Relaxed structures from a DFT study of these cases:
- a Ge dangling bond (backed by two Si and one Ge) with added H near the interface of SiO2 on relaxed Si0.25Ge0.75(001)
- a Ge dangling bond (backed by two Si and one Ge) near the interface of SiO2 on relaxed Si0.25Ge0.75(001)

They can include metastable forms and reference structures, such as a clean host or a free molecule. Learned potentials proposed many of the starting structures, and made any amorphous part.

A periodic cell (Ge70H5O72Si66, charge -1), relaxed in HSE06:
213
Lattice="11.2212 0 0 0 11.2212 0 0.0683 0.5976 30.4881" pbc="T T T"
O 10.562 5.567 0.105
O 11.139 0.314 0.362
O 3.582 11.118 0.438
Ge 6.68 1.174 0.503
Ge 1.671 7.418 0.497
O 5.378 9.294 0.453
Si 4.8 4.827 0.731
Si 6.683 6.382 0.743
Si 0.974 1.482 0.809
Si 10.088 10.37 0.836
Si 9.634 4.495 0.9
Si 5.88 8.375 1.72
Si 2.767 0.374 1.812
Ge 5.673 2.936 1.932
Ge 2.909 5.816 1.886
Ge 8.345 0.188 2.037
Ge 0.102 8.644 1.972
Ge 11.058 3.038 2.107
Ge 8.315 5.752 2.333
Ge 4.172 1.601 3.325
Ge 1.457 4.407 3.342
Ge 4.3 7.275 3.288
Ge 7.045 9.821 3.326
Ge 1.591 10.032 3.313
Ge 9.861 7.276 3.43
Ge 9.713 1.601 3.521
Ge 7.013 4.193 3.593
Ge 0.047 0.141 4.741
Ge 5.586 11.31 4.692
Si 2.829 2.999 4.753
Ge 0.029 5.788 4.784
Ge 5.572 5.755 4.788
Si 2.917 8.632 4.751
Si 8.473 8.615 4.829
Si 8.438 2.945 4.993
Ge 1.44 1.596 6.142
Ge 1.476 7.225 6.126
Ge 7 1.489 6.193
Si 4.176 4.36 6.152
Si 9.858 4.386 6.21
Ge 7.056 7.178 6.154
Si 4.232 9.977 6.165
Si 9.863 9.985 6.154
Ge 5.59 2.976 7.543
Ge 2.829 5.759 7.543
Ge 2.847 0.16 7.561
Ge 0.027 2.987 7.576
Ge 8.456 5.772 7.587
Ge 0.019 8.599 7.553
Ge 5.629 8.603 7.557
Ge 8.477 11.339 7.567
Ge 4.19 1.624 9.01
Ge 9.835 1.578 8.992
Ge 7.043 4.343 8.995
Ge 1.437 4.371 9.002
Ge 4.199 7.189 8.965
Ge 9.824 7.21 9.016
Ge 1.421 9.986 9.002
Ge 7.058 9.98 8.998
Ge 5.661 0.236 10.369
Si 2.821 3.007 10.412
Si 8.474 2.98 10.383
Ge 11.208 5.741 10.401
Ge 5.601 5.77 10.381
Si 2.794 8.555 10.352
Si 8.42 8.6 10.4
Ge 11.243 11.401 10.429
H 5.474 8.745 10.613
Si 4.517 9.686 11.489
Si 9.81 9.961 11.737
Ge 1.504 1.579 11.836
Ge 7.084 1.629 11.796
Si 9.837 4.316 11.778
Si 4.215 4.369 11.765
Ge 1.428 7.159 11.762
Ge 7.024 7.189 11.786
Ge 3.052 11.263 12.99
Ge 8.439 5.713 13.123
Ge 11.188 8.563 13.105
Ge 0.036 2.996 13.207
Ge 5.645 3.056 13.176
Ge 2.833 5.727 13.199
Ge 8.477 11.362 13.175
Ge 5.612 8.542 13.275
Ge 1.45 9.994 14.371
Ge 4.302 1.571 14.537
Ge 9.834 7.092 14.543
Ge 9.844 1.596 14.621
Ge 7.098 9.93 14.611
Ge 1.453 4.346 14.715
Ge 7.01 4.462 14.672
Ge 4.133 7.177 14.675
Si 8.524 8.53 15.939
Si 2.654 8.609 15.912
Ge 0.106 11.34 15.915
Si 2.891 2.868 16.021
Si 8.433 3.016 15.975
Ge 5.753 11.396 15.988
Ge 11.249 5.829 16.118
Ge 5.578 5.901 16.148
Ge 3.774 10.381 17.019
Si 2.046 0.869 17.103
Si 10.331 9.52 17.094
Si 7.219 1.561 17.336
Si 0.837 7.842 17.251
Si 4.27 4.278 17.367
Si 7.072 7.382 17.424
Ge 9.92 4.206 17.462
H 10.936 3.165 17.959
O 8.413 0.92 18.302
O 7.764 6.28 18.391
Si 5.545 2.661 18.531
O 3.318 5.07 18.497
O 6.496 8.534 18.466
H 3.964 10.026 18.494
O 9.912 9.967 18.632
O 1.857 0.828 18.768
O 1.02 7.699 18.906
O 4.371 1.593 18.964
Si 8.898 5.484 19.212
Si 9.019 11.091 19.366
Si 2.936 1.586 19.702
O 0.916 5.214 19.657
Si 2.408 4.626 19.755
O 9.956 6.578 19.795
O 2.309 3.047 19.871
O 6.186 3.174 19.932
Si 6.668 9.158 19.947
Si 0.335 6.692 19.967
O 7.729 10.367 20.035
O 9.973 0.616 20.47
O 8.158 4.798 20.494
O 5.229 9.7 20.494
Si 6.713 4.257 20.978
O 7.153 8.015 21.008
O 5.606 5.432 21.063
O 3.192 0.988 21.167
O 3.008 5.138 21.155
O 3.995 7.521 21.278
O 0.676 7.143 21.48
Si 4.241 5.985 21.705
Si 4.439 9.005 21.731
Si 10.572 11.473 21.936
O 3.144 9.836 22.201
O 10.074 9.961 22.174
O 0.96 11.46 22.184
O 6.865 3.496 22.385
Si 2.568 11.349 22.364
Si 6.942 8.007 22.612
O 5.55 8.805 22.921
O 9.925 1.247 23.027
Si 0.508 6.899 23.06
O 6.9 6.497 23.169
O 4.22 5.837 23.316
O 11.024 5.484 23.387
O 8.154 8.694 23.377
Si 9.676 9.147 23.494
O 10.752 7.991 23.71
O 3.106 0.657 23.799
O 1.927 6.994 23.812
Si 6.583 3.054 23.901
O 5.215 2.219 24.053
O 7.739 2.023 24.35
Si 9.347 1.957 24.352
O 9.887 3.453 24.377
Si 3.21 6.306 24.489
Si 10.143 4.999 24.65
Si 7.173 5.926 24.66
O 6.565 4.424 24.786
O 8.771 5.829 24.834
O 9.684 10.062 24.787
Si 4.096 1.382 24.859
O 2.808 5.012 25.35
O 3.934 7.387 25.442
O 9.813 1.212 25.711
O 3.215 2.446 25.684
O 6.526 6.986 25.713
O 4.762 11.579 25.939
O 10.972 5.171 26.016
Si 10.233 10.904 26.004
O 0.624 10.777 26.115
Si 3.229 3.878 26.407
Si 5.191 7.594 26.438
O 5.222 9.161 26.86
O 4.657 4.197 27.081
Si 4.516 10.587 27.212
O 9.59 10.298 27.359
O 2.91 10.44 27.37
Si 1.429 11.03 27.501
O 2.189 3.839 27.614
Si 10.73 5.088 27.601
O 1.327 1.382 27.799
O 5.007 6.717 27.784
O 9.228 5.587 27.956
O 10.945 3.562 28.14
Si 5.24 5.172 28.224
O 6.801 4.77 28.339
O 0.582 6.096 28.285
Si 1.177 2.868 28.384
O 5.048 11.165 28.646
Si 10.309 9.755 28.701
O 0.645 10.234 28.67
O 10.354 8.159 28.866
Si 8.07 5.439 29.073
Si 0.181 7.083 29.512
H 7.43 2.315 29.738
O 4.523 4.985 29.657
O 7.53 6.834 29.742
O 1.557 2.834 29.942
O 9.504 10.39 29.938
O 8.667 4.481 30.252
Si 5.106 11.337 30.287
H 2.739 9.031 30.433

A periodic cell (Ge70H5O72Si66, net moment 1 μB), relaxed in HSE06:
213
Lattice="11.2212 0 0 0 11.2212 0 0.0683 0.5976 30.4881" pbc="T T T"
O 10.561 5.577 0.113
O 11.135 0.315 0.367
O 3.58 11.119 0.441
Ge 6.675 1.177 0.498
Ge 1.665 7.423 0.488
O 5.375 9.299 0.458
Si 4.795 4.829 0.725
Si 6.679 6.383 0.736
Si 0.97 1.484 0.803
Si 10.082 10.371 0.83
Si 9.631 4.5 0.896
Si 5.877 8.375 1.717
Si 2.762 0.377 1.808
Ge 5.67 2.939 1.927
Ge 2.902 5.82 1.877
Ge 8.339 0.191 2.029
Ge 0.097 8.645 1.966
Ge 11.055 3.041 2.102
Ge 8.309 5.754 2.329
Ge 4.168 1.606 3.32
Ge 1.453 4.41 3.332
Ge 4.291 7.277 3.282
Ge 7.04 9.825 3.321
Ge 1.583 10.034 3.307
Ge 9.853 7.279 3.424
Ge 9.707 1.605 3.511
Ge 7.006 4.199 3.589
Ge 0.039 0.144 4.732
Ge 5.58 0.092 4.684
Si 2.824 3.003 4.745
Si 2.909 8.634 4.744
Ge 0.022 5.789 4.772
Ge 5.564 5.762 4.783
Si 8.465 8.619 4.824
Si 8.434 2.949 4.985
Ge 1.432 1.599 6.13
Si 4.173 4.361 6.144
Ge 1.467 7.225 6.115
Si 9.858 9.986 6.146
Ge 6.997 1.492 6.183
Si 9.853 4.389 6.2
Ge 7.048 7.183 6.152
Si 4.225 9.981 6.155
Ge 2.839 0.163 7.546
Ge 5.593 2.983 7.534
Ge 2.82 5.758 7.53
Ge 11.228 8.595 7.543
Ge 0.023 2.989 7.564
Ge 8.45 5.775 7.577
Ge 5.617 8.613 7.558
Ge 8.474 11.344 7.556
Ge 4.181 1.63 8.989
Ge 9.827 1.587 8.979
Ge 1.425 4.378 8.99
Ge 7.035 4.357 8.99
Ge 4.178 7.191 8.953
Ge 9.803 7.218 9.009
Ge 1.411 9.986 8.981
Ge 7.048 10 8.992
Si 2.767 8.552 10.346
Ge 5.651 0.263 10.368
Si 2.829 3.024 10.392
Si 8.467 2.985 10.373
Ge 11.195 5.746 10.389
Ge 5.595 5.787 10.384
Si 8.4 8.608 10.408
Ge 11.226 11.389 10.407
H 5.424 8.804 10.658
Si 4.481 9.705 11.506
Si 9.805 9.961 11.737
Ge 1.495 1.584 11.777
Ge 7.094 1.63 11.798
Si 9.846 4.306 11.766
Si 4.216 4.375 11.764
Ge 1.424 7.143 11.76
Ge 7.041 7.17 11.81
Ge 8.458 5.696 13.141
Ge 11.175 8.541 13.091
Ge 2.979 11.344 13.101
Ge 0.048 2.986 13.212
Ge 5.666 3.071 13.164
Ge 2.83 5.718 13.2
Ge 8.483 11.362 13.177
Ge 5.619 8.529 13.293
Ge 1.441 9.929 14.386
Ge 4.369 1.593 14.563
Ge 9.855 1.586 14.624
Ge 9.844 7.081 14.559
Ge 7.111 9.928 14.614
Ge 1.463 4.335 14.721
Ge 7.023 4.455 14.687
Ge 4.133 7.159 14.678
Si 8.528 8.52 15.944
Si 2.671 8.587 15.935
Ge 0.122 11.334 15.915
Si 2.904 2.86 16.024
Si 8.45 3.01 15.987
Ge 5.776 11.379 16.011
Ge 11.256 5.811 16.133
Ge 5.591 5.899 16.154
Ge 3.788 10.37 17.03
Si 2.065 0.859 17.108
Si 10.341 9.508 17.097
Si 0.844 7.827 17.262
Si 7.233 1.56 17.35
Si 4.283 4.277 17.376
Si 7.08 7.375 17.436
Ge 9.93 4.194 17.486
H 10.951 3.149 17.964
O 8.431 0.912 18.297
O 7.774 6.259 18.381
Si 5.556 2.659 18.548
O 3.309 5.067 18.48
O 6.505 8.524 18.47
H 3.982 10.015 18.502
O 9.931 9.969 18.626
O 1.869 0.821 18.765
O 1.026 7.699 18.911
O 4.375 1.594 18.964
Si 8.903 5.482 19.228
Si 9.033 11.085 19.372
Si 2.94 1.586 19.708
O 0.915 5.217 19.652
O 2.305 3.046 19.849
Si 2.406 4.626 19.75
O 9.961 6.586 19.787
O 6.208 3.17 19.937
Si 0.339 6.695 19.977
Si 6.676 9.151 19.955
O 7.74 10.358 20.023
O 9.985 0.614 20.469
O 8.165 4.801 20.507
O 5.236 9.696 20.49
Si 6.719 4.257 20.993
O 7.162 8.009 21.011
O 3.016 5.136 21.142
O 5.608 5.428 21.055
O 3.193 0.995 21.171
O 4.002 7.519 21.275
O 0.679 7.145 21.484
Si 4.246 5.983 21.705
Si 4.444 9.003 21.732
Si 10.577 11.472 21.943
O 3.15 9.838 22.192
O 10.07 9.962 22.173
O 0.965 11.456 22.183
O 6.864 3.496 22.395
Si 2.572 11.348 22.369
Si 6.947 8.002 22.618
O 5.557 8.806 22.919
O 9.927 1.251 23.025
Si 0.514 6.905 23.069
O 6.896 6.492 23.172
O 4.221 5.828 23.312
O 11.027 5.492 23.388
O 8.162 8.684 23.38
Si 9.679 9.151 23.498
O 10.765 8.004 23.716
O 3.112 0.653 23.8
O 1.937 6.997 23.808
Si 6.585 3.051 23.914
O 5.215 2.221 24.062
O 7.741 2.018 24.353
Si 9.35 1.961 24.352
O 9.882 3.459 24.365
Si 3.216 6.303 24.489
Si 10.144 5.002 24.648
Si 7.177 5.926 24.666
O 6.572 4.423 24.796
O 8.776 5.837 24.833
O 9.681 10.074 24.784
Si 4.096 1.381 24.864
O 2.809 5.011 25.348
O 3.943 7.384 25.436
O 9.825 1.221 25.71
O 3.207 2.442 25.684
O 6.532 6.987 25.718
O 4.76 11.576 25.943
O 10.972 5.166 26.016
Si 10.234 10.911 26.004
O 0.624 10.773 26.117
Si 3.224 3.874 26.405
Si 5.194 7.593 26.44
O 5.222 9.158 26.866
O 4.653 4.19 27.083
Si 4.514 10.584 27.214
O 9.586 10.304 27.357
O 2.909 10.437 27.379
Si 1.428 11.027 27.503
O 2.182 3.84 27.611
Si 10.727 5.084 27.6
O 1.325 1.379 27.804
O 5.004 6.713 27.784
O 9.225 5.586 27.955
O 10.94 3.559 28.143
Si 5.235 5.168 28.221
O 6.796 4.765 28.343
O 0.576 6.093 28.288
Si 1.173 2.867 28.381
O 5.047 11.166 28.648
Si 10.302 9.757 28.697
O 0.64 10.232 28.673
O 10.344 8.16 28.865
Si 8.066 5.439 29.069
Si 0.172 7.085 29.506
H 7.429 2.327 29.74
O 4.518 4.983 29.656
O 7.527 6.834 29.74
O 1.554 2.837 29.941
O 9.497 10.39 29.937
O 8.665 4.484 30.252
Si 5.102 11.339 30.284
H 2.738 9.04 30.443
